Relaxed structures: Pm-3m LaZn(110) on Pm-3m RuAl(110)

2 cells of LaZn(110) on 3 of RuAl(110), with [1-10] along [1-11]; the film is strained by −2.4% and −2.4% in the plane and +2.6% along its normal. The learned potential PET-MAD placed the film on the substrate, for up to three pairs of terminations. DFT then relaxed up to 6 Å on each side of the interface, with the rest of the substrate held and the rest of the film rigid, and the same atoms of each slab alone.

The interface (18 Al, 10 La, 18 Ru and 10 Zn atoms), relaxed in r2SCAN+rVV10:
56
Lattice="2.9786 4.2124 0 -5.9573 4.2124 0 0 0 38.4" pbc="T T F"
Ru -2.975 2.103 7.34
Ru 0.003 2.103 7.34
Ru -2.975 6.316 7.34
Al -4.465 4.21 7.373
Al -1.486 4.21 7.373
Al 1.493 4.21 7.373
Al -1.487 2.102 9.412
Ru -2.977 4.208 9.446
Ru 0.002 4.208 9.446
Al -4.466 6.315 9.412
Al -1.487 6.315 9.412
Ru -2.977 8.421 9.446
Ru -2.977 2.105 11.515
Ru 0.002 2.105 11.515
Al -4.467 4.211 11.531
Al -1.488 4.211 11.531
Al 1.491 4.211 11.531
Ru -2.977 6.317 11.515
Al -1.495 2.108 13.609
Al -4.467 6.317 13.603
Al -1.481 6.313 13.609
Ru -2.977 8.423 13.643
Ru -2.978 4.207 13.657
Ru 0.002 4.214 13.657
Ru -0.014 2.105 15.69
Ru -2.962 6.317 15.69
Ru 0.001 6.317 15.739
Al -4.48 4.211 15.777
Al -1.488 4.211 15.79
Al 1.503 4.211 15.777
Al -4.467 6.317 17.621
Al -1.458 2.121 17.737
Al -1.519 6.302 17.737
Ru -3.022 4.216 17.985
Ru 0.045 4.206 17.986
Ru -2.978 8.423 17.993
Zn -4.581 3.369 20.034
Zn 1.604 5.056 20.034
La -1.489 4.213 20.26
La 1.489 2.107 20.582
La -2.979 2.108 22.781
La -0.001 0.002 23.03
Zn -0.077 3.224 23.222
Zn -2.902 5.206 23.222
La 1.485 2.104 25.753
La -1.493 4.21 25.753
Zn 1.485 5.264 25.753
Zn -1.493 7.37 25.753
La -2.969 2.108 28.337
La -5.948 4.215 28.337
Zn 0.011 3.169 28.606
Zn -2.968 5.275 28.606
Zn -1.485 1.054 30.913
Zn -4.464 3.161 30.913
La 1.489 2.11 31.16
La -1.489 4.216 31.16

The strained slab of Pm-3m LaZn(110) alone (10 La and 10 Zn atoms), relaxed in r2SCAN+rVV10:
20
Lattice="2.9786 4.2124 0 -5.9573 4.2124 0 0 0 24" pbc="T T F"
La 1.488 2.107 6.664
La -1.491 4.213 6.665
Zn -1.491 1.054 6.807
Zn -4.469 3.16 6.807
Zn 0.007 3.172 9.198
Zn -2.972 5.278 9.198
La 0.005 0.01 9.367
La -2.973 2.117 9.368
La 1.487 2.107 11.998
La -1.492 4.213 11.998
Zn 1.487 5.266 11.998
Zn -1.492 7.373 11.998
La -2.967 2.111 14.581
La -5.946 4.217 14.581
Zn 0.013 3.171 14.85
Zn -2.966 5.278 14.85
Zn -1.484 1.057 17.158
Zn -4.462 3.163 17.158
La 1.491 2.113 17.405
La -1.488 4.219 17.405
